Relaxed structures: Cmcm TiSi2(010) on Fd-3m LaPt2(100)

5 cells of TiSi2(010) on 2 of LaPt2(100), with [10-2] along [001]; the film is strained by −1.0% and −2.1% in the plane and +0.9% along its normal. The learned potential PET-MAD placed the film on the substrate, for up to three pairs of terminations. DFT then relaxed up to 6 Å on each side of the interface, with the rest of the substrate held and the rest of the film rigid, and the same atoms of each slab alone.

The interface (12 La, 24 Pt, 40 Si and 20 Ti atoms), relaxed in r2SCAN+rVV10:
96
Lattice="5.516 5.516 0 -5.516 5.516 0 0 0 38.4" pbc="T T F"
La -0.008 0.01 7.012
La -0.008 5.526 7.012
Pt -1.438 2.763 7.958
Pt 1.435 2.755 7.961
Pt -1.438 8.279 7.958
Pt 1.435 8.27 7.961
La -2.763 5.52 8.909
La 2.753 5.52 8.909
Pt -0.006 1.363 9.829
Pt 0 4.152 9.831
Pt -0.006 6.879 9.829
Pt 0 9.668 9.831
La -2.757 2.763 10.847
La 2.759 2.763 10.847
Pt -4.131 5.517 11.804
Pt -1.375 5.516 11.812
Pt 1.384 5.517 11.804
Pt 4.141 5.516 11.812
La -0.003 8.29 12.784
La -0.003 2.722 12.851
Pt 2.808 4.163 13.737
Pt -2.791 6.914 13.717
Pt 2.663 6.915 13.743
Pt -2.73 4.148 13.76
La 0.023 5.529 14.718
La 0.008 10.96 14.832
Pt -1.321 2.618 15.619
Pt 1.412 2.832 15.63
Pt -1.327 8.22 15.608
Pt 1.487 8.397 15.805
La -2.669 5.584 16.749
La 2.699 5.526 16.806
Pt 0.273 1.372 17.613
Pt -0.181 4.071 17.604
Pt 0.051 6.939 17.65
Pt -0.377 9.625 17.834
Si 1.798 8.516 18.279
Si -1.469 2.28 18.932
Si -3.567 6.565 19.425
Si 3.201 4.362 19.502
Si -0.167 5.508 19.464
Ti -1.361 7.681 20.034
Ti 0.944 3.28 20.065
Ti -2.389 4.411 20.071
Ti 5.242 5.616 20.062
Ti 2.058 6.605 20.08
Si 0.343 1.672 22.032
Si 2.565 2.756 22.033
Si -0.76 3.856 22.012
Si -4.079 4.957 21.994
Si 1.465 4.964 22.023
Si -1.868 6.06 22.025
Si 0.353 7.184 21.997
Si 2.546 8.284 22.009
Si -0.751 9.381 21.986
Si 3.656 6.088 22.052
Ti 3.11 4.414 24.046
Ti -0.203 5.521 24.032
Ti -3.516 6.618 24.043
Ti 0.895 8.827 24.049
Ti -1.304 2.215 24.064
Si 0.899 3.313 24.619
Si -2.41 4.417 24.619
Si 5.312 5.52 24.619
Si 2.002 6.623 24.619
Si -1.307 7.726 24.619
Si 0.349 1.658 26.217
Si 1.452 4.967 26.217
Si -1.857 6.071 26.217
Si 2.556 8.277 26.217
Si -0.754 9.38 26.217
Ti 2.557 2.761 26.797
Ti -0.753 3.865 26.797
Ti -4.062 4.968 26.797
Ti 3.66 6.071 26.797
Ti 0.35 7.174 26.797
Si -1.304 2.21 28.803
Si 0.903 3.313 28.811
Si -2.406 4.416 28.811
Si 3.109 4.417 28.803
Si -0.201 5.52 28.803
Si 5.316 5.52 28.811
Si -3.511 6.623 28.803
Si 2.006 6.623 28.811
Si -1.303 7.726 28.811
Si 0.902 8.829 28.803
Ti 0.347 1.656 30.775
Ti 1.451 4.965 30.775
Ti -1.859 6.068 30.775
Ti 2.554 8.275 30.775
Ti -0.756 9.378 30.775
Si 2.554 2.759 31.405
Si -0.756 3.862 31.405
Si -4.066 4.965 31.405
Si 3.657 6.068 31.405
Si 0.347 7.171 31.405

The strained slab of Cmcm TiSi2(010) alone (40 Si and 20 Ti atoms), relaxed in r2SCAN+rVV10:
60
Lattice="5.516 5.516 0 -5.516 5.516 0 0 0 25.6" pbc="T T F"
Si -1.312 2.22 6.929
Si 3.101 4.426 6.929
Si -0.209 5.529 6.93
Si -3.518 6.632 6.929
Si 0.894 8.839 6.929
Ti 0.895 3.323 7.441
Ti -2.415 4.426 7.441
Ti 5.307 5.529 7.44
Ti 1.998 6.632 7.441
Ti -1.312 7.736 7.441
Si 0.343 1.668 9.41
Si 2.549 2.771 9.412
Si -0.76 3.874 9.412
Si -4.07 4.978 9.412
Si 1.446 4.978 9.41
Si -1.864 6.081 9.41
Si 3.653 6.08 9.412
Si 0.343 7.184 9.412
Si 2.549 8.287 9.41
Si -0.761 9.391 9.41
Ti -1.312 2.22 11.414
Ti 3.1 4.426 11.415
Ti -0.209 5.529 11.414
Ti -3.519 6.632 11.415
Ti 0.894 8.839 11.414
Si 0.893 3.323 12.007
Si -2.416 4.426 12.007
Si 5.306 5.529 12.007
Si 1.997 6.632 12.007
Si -1.313 7.736 12.007
Si 0.343 1.667 13.605
Si 1.447 4.977 13.605
Si -1.863 6.08 13.605
Si 2.55 8.286 13.605
Si -0.76 9.389 13.605
Ti 2.551 2.771 14.185
Ti -0.759 3.874 14.185
Ti -4.068 4.977 14.185
Ti 3.654 6.08 14.185
Ti 0.345 7.184 14.185
Si -1.31 2.22 16.192
Si 0.897 3.323 16.2
Si -2.412 4.426 16.2
Si 3.103 4.426 16.192
Si -0.207 5.529 16.192
Si 5.31 5.529 16.2
Si -3.516 6.633 16.192
Si 2.001 6.632 16.2
Si -1.309 7.735 16.2
Si 0.896 8.839 16.192
Ti 0.342 1.665 18.163
Ti 1.445 4.975 18.163
Ti -1.865 6.078 18.163
Ti 2.548 8.284 18.163
Ti -0.761 9.387 18.163
Si 2.548 2.768 18.793
Si -0.762 3.871 18.793
Si -4.071 4.974 18.793
Si 3.651 6.077 18.793
Si 0.341 7.181 18.793

The interface (12 La, 24 Pt, 40 Si and 20 Ti atoms), relaxed in r2SCAN+rVV10:
96
Lattice="5.516 5.516 0 -5.516 5.516 0 0 0 38.4" pbc="T T F"
La -0.008 0.01 7.22
La -0.008 5.526 7.22
Pt -1.438 2.763 8.166
Pt 1.435 2.755 8.169
Pt -1.438 8.279 8.166
Pt 1.435 8.27 8.169
La -2.763 5.52 9.117
La 2.753 5.52 9.117
Pt -0.006 1.363 10.036
Pt 0 4.152 10.039
Pt -0.006 6.879 10.036
Pt 0 9.668 10.039
La -2.757 2.763 11.054
La 2.759 2.763 11.054
Pt -4.131 5.517 12.012
Pt -1.375 5.516 12.02
Pt 1.384 5.517 12.012
Pt 4.141 5.516 12.02
La 0 2.76 13.025
La 0 8.277 13.03
Pt 2.709 4.141 13.938
Pt 2.806 6.895 13.935
Pt -2.725 4.135 13.964
Pt -2.794 6.901 13.962
La -0.059 0.067 14.951
La 0.057 5.457 14.951
Pt 1.373 8.208 15.768
Pt -1.374 8.34 15.769
Pt -1.379 2.724 15.945
Pt 1.375 2.795 15.947
La -2.76 5.524 16.915
La 2.755 5.514 17.194
Pt -0.066 6.914 17.674
Pt 0.069 9.645 17.665
Pt 0.238 1.375 18.05
Pt -0.249 4.15 18.04
Si -2.249 3.826 19.713
Si -4.488 5.007 19.725
Si -1.065 6.051 19.722
Si -3.298 7.229 19.717
Si 2.157 7.195 19.747
Si 3.319 3.86 19.762
Si -0.021 8.289 19.792
Si 1.184 4.955 19.865
Si 4.294 6.103 19.866
Si -0.017 2.769 20.018
Ti -2.776 5.527 21.729
Ti 0.533 6.632 21.809
Ti -0.571 9.941 21.812
Ti -1.689 2.244 21.865
Ti 1.651 3.297 21.867
Si 0.527 1.109 22.413
Si -0.564 4.432 22.414
Si 2.739 5.529 22.405
Si -1.669 7.722 22.41
Si 1.631 8.85 22.409
Si -2.227 3.883 24.01
Si 1.086 4.976 24.018
Si 4.393 6.081 24.017
Si -3.327 7.174 24.011
Si -0.019 8.287 24.012
Ti -0.019 2.771 24.608
Ti 3.291 3.874 24.608
Ti -4.432 4.977 24.608
Ti -1.122 6.08 24.608
Ti 2.187 7.183 24.608
Si 0.532 1.116 26.595
Si -1.674 2.219 26.601
Si 1.635 3.323 26.601
Si -0.571 4.426 26.595
Si -2.778 5.529 26.601
Si 2.738 5.529 26.595
Si 0.532 6.632 26.601
Si -1.675 7.735 26.595
Si 1.635 8.838 26.595
Si -0.571 9.942 26.601
Ti -2.227 3.873 28.555
Ti 1.082 4.976 28.555
Ti 4.392 6.08 28.555
Ti -3.331 7.183 28.555
Ti -0.021 8.286 28.555
Si -0.019 2.769 29.279
Si 3.29 3.872 29.279
Si -4.432 4.976 29.279
Si -1.123 6.079 29.279
Si 2.187 7.182 29.279
Si -1.671 2.217 31.038
Si 1.638 3.32 31.038
Si -2.775 5.526 31.038
Si 0.535 6.629 31.038
Si -0.568 9.939 31.038
Ti 0.534 1.113 31.204
Ti -0.569 4.423 31.204
Ti 2.741 5.526 31.204
Ti -1.672 7.733 31.204
Ti 1.637 8.836 31.204

The strained slab of Cmcm TiSi2(010) alone (40 Si and 20 Ti atoms), relaxed in r2SCAN+rVV10:
60
Lattice="5.516 5.516 0 -5.516 5.516 0 0 0 25.6" pbc="T T F"
Si -0.019 2.772 7.073
Si -2.225 3.876 7.056
Si 3.291 3.876 7.073
Si -4.432 4.979 7.073
Si 1.084 4.979 7.056
Si -1.122 6.082 7.072
Si 4.394 6.082 7.055
Si -3.329 7.185 7.056
Si 2.188 7.185 7.074
Si -0.019 8.289 7.055
Ti -1.674 2.221 9.165
Ti 1.636 3.324 9.165
Ti -2.777 5.53 9.165
Ti 0.533 6.634 9.165
Ti -0.571 9.943 9.165
Si 0.533 1.118 9.649
Si -0.571 4.427 9.649
Si 2.739 5.53 9.649
Si -1.674 7.737 9.648
Si 1.636 8.84 9.649
Si -2.225 3.876 11.28
Si 1.084 4.979 11.28
Si 4.394 6.082 11.28
Si -3.329 7.185 11.28
Si -0.019 8.288 11.28
Ti -0.019 2.772 11.908
Ti 3.291 3.876 11.908
Ti -4.432 4.979 11.908
Ti -1.122 6.082 11.908
Ti 2.188 7.185 11.908
Si 0.532 1.118 13.894
Si -1.674 2.221 13.9
Si 1.635 3.324 13.9
Si -0.571 4.427 13.894
Si -2.778 5.531 13.9
Si 2.738 5.531 13.894
Si 0.532 6.634 13.9
Si -1.675 7.737 13.894
Si 1.635 8.84 13.894
Si -0.571 9.944 13.9
Ti -2.227 3.875 15.855
Ti 1.082 4.978 15.855
Ti 4.392 6.081 15.855
Ti -3.331 7.185 15.855
Ti -0.021 8.288 15.855
Si -0.019 2.771 16.579
Si 3.29 3.874 16.579
Si -4.432 4.977 16.579
Si -1.122 6.08 16.579
Si 2.187 7.184 16.579
Si -1.671 2.218 18.338
Si 1.638 3.322 18.338
Si -2.775 5.528 18.338
Si 0.535 6.631 18.338
Si -0.568 9.941 18.338
Ti 0.534 1.115 18.503
Ti -0.569 4.425 18.503
Ti 2.741 5.528 18.503
Ti -1.672 7.734 18.503
Ti 1.637 8.838 18.503

The interface (12 La, 24 Pt, 40 Si and 20 Ti atoms), relaxed in r2SCAN+rVV10:
96
Lattice="5.516 5.516 0 -5.516 5.516 0 0 0 38.4" pbc="T T F"
La -0.008 0.01 7.167
La -0.008 5.526 7.167
Pt -1.438 2.763 8.112
Pt 1.435 2.755 8.116
Pt -1.438 8.279 8.112
Pt 1.435 8.27 8.116
La -2.763 5.52 9.064
La 2.753 5.52 9.064
Pt -0.006 1.363 9.983
Pt 0 4.152 9.986
Pt -0.006 6.879 9.983
Pt 0 9.668 9.986
La -2.757 2.763 11.001
La 2.759 2.763 11.001
Pt -4.131 5.517 11.959
Pt -1.375 5.516 11.966
Pt 1.384 5.517 11.959
Pt 4.141 5.516 11.966
La -0.006 2.762 12.972
La 0.002 8.268 12.972
Pt -2.754 4.157 13.893
Pt 2.721 4.15 13.899
Pt -2.77 6.899 13.921
Pt 2.748 6.889 13.863
La -0.017 5.494 14.934
La 5.484 5.542 14.914
Pt 1.383 8.238 15.723
Pt -1.435 2.743 15.765
Pt -1.379 8.35 15.808
Pt 1.344 2.767 15.863
La -2.672 5.827 17.092
La 2.632 5.231 17.155
Pt -0.203 1.396 17.745
Pt 0.058 6.958 17.731
Pt 0.199 9.651 17.662
Pt -0.183 4.039 17.83
Si -5.265 5.514 19.677
Ti 1.336 2.289 19.757
Ti -0.908 8.782 19.777
Ti -3.072 4.366 19.883
Ti 0.226 5.524 19.866
Ti 3.553 6.679 19.898
Si 1.324 7.717 20.127
Si -2.019 6.614 20.209
Si -0.868 3.333 20.27
Si 2.464 4.45 20.274
Si 4.221 5.009 21.741
Si -3.762 6.057 21.726
Si -0.316 7.183 21.843
Si -2.558 2.775 21.891
Si 0.775 3.884 21.886
Ti -1.449 4.984 22.541
Ti 1.894 6.081 22.542
Ti -2.533 8.285 22.505
Ti -0.337 1.698 22.571
Ti 0.778 9.37 22.576
Si 1.325 2.222 24.517
Si -0.887 3.332 24.531
Si -3.092 4.434 24.524
Si 2.435 4.428 24.518
Si -5.297 5.533 24.525
Si 0.22 5.535 24.517
Si -1.994 6.636 24.518
Si 3.531 6.634 24.524
Si 1.324 7.738 24.532
Si -0.885 8.842 24.516
Ti -2.538 2.775 26.529
Ti 0.771 3.878 26.529
Ti 4.081 4.981 26.529
Ti -3.642 6.084 26.529
Ti -0.332 7.188 26.529
Si -0.332 1.671 27.159
Si -1.435 4.981 27.159
Si 1.874 6.084 27.159
Si -2.539 8.29 27.159
Si 0.771 9.394 27.159
Si 1.323 2.222 28.793
Si -3.09 4.429 28.793
Si 0.22 5.532 28.793
Si 3.529 6.635 28.793
Si -0.883 8.841 28.793
Ti -0.883 3.327 29.298
Ti 2.426 4.43 29.298
Ti -5.296 5.533 29.298
Ti -1.987 6.636 29.298
Ti 1.323 7.739 29.298
Si -0.331 1.672 31.341
Si -2.536 2.779 31.335
Si 0.773 3.883 31.335
Si -1.434 4.981 31.341
Si 4.083 4.986 31.335
Si -3.639 6.089 31.335
Si 1.875 6.085 31.341
Si -0.33 7.192 31.335
Si -2.538 8.291 31.341
Si 0.772 9.394 31.341

The strained slab of Cmcm TiSi2(010) alone (40 Si and 20 Ti atoms), relaxed in r2SCAN+rVV10:
60
Lattice="5.516 5.516 0 -5.516 5.516 0 0 0 25.6" pbc="T T F"
Ti 1.296 2.229 7.043
Ti -3.115 4.435 7.041
Ti 0.194 5.539 7.044
Ti 3.507 6.644 7.042
Ti -0.907 8.848 7.045
Si -0.908 3.333 7.193
Si 2.402 4.437 7.232
Si -5.321 5.539 7.185
Si -2.012 6.642 7.217
Si 1.298 7.745 7.211
Si -2.559 2.782 8.964
Si 0.739 3.883 8.969
Si 4.065 4.99 8.967
Si -3.672 6.089 8.964
Si -0.355 7.194 8.97
Ti -0.357 1.679 9.71
Ti -1.462 4.989 9.708
Ti 1.852 6.089 9.707
Ti -2.564 8.298 9.706
Ti 0.749 9.399 9.709
Si 1.298 2.23 11.683
Si -0.908 3.333 11.684
Si -3.114 4.436 11.683
Si 2.402 4.436 11.683
Si -5.321 5.539 11.684
Si 0.195 5.539 11.682
Si -2.012 6.643 11.683
Si 3.505 6.643 11.683
Si 1.299 7.745 11.683
Si -0.908 8.849 11.682
Ti -2.563 2.781 13.693
Ti 0.747 3.884 13.693
Ti 4.056 4.988 13.693
Ti -3.666 6.091 13.693
Ti -0.356 7.194 13.693
Si -0.357 1.678 14.323
Si -1.46 4.987 14.323
Si 1.85 6.09 14.323
Si -2.563 8.297 14.323
Si 0.747 9.4 14.323
Si 1.299 2.229 15.957
Si -3.114 4.435 15.957
Si 0.196 5.538 15.957
Si 3.505 6.641 15.957
Si -0.908 8.848 15.957
Ti -0.908 3.333 16.462
Ti 2.402 4.436 16.462
Ti -5.32 5.54 16.462
Ti -2.011 6.643 16.462
Ti 1.299 7.746 16.462
Si -0.355 1.678 18.505
Si -2.561 2.786 18.499
Si 0.749 3.889 18.499
Si -1.459 4.988 18.505
Si 4.059 4.992 18.499
Si -3.664 6.095 18.499
Si 1.851 6.091 18.505
Si -0.354 7.199 18.499
Si -2.562 8.297 18.505
Si 0.748 9.401 18.505
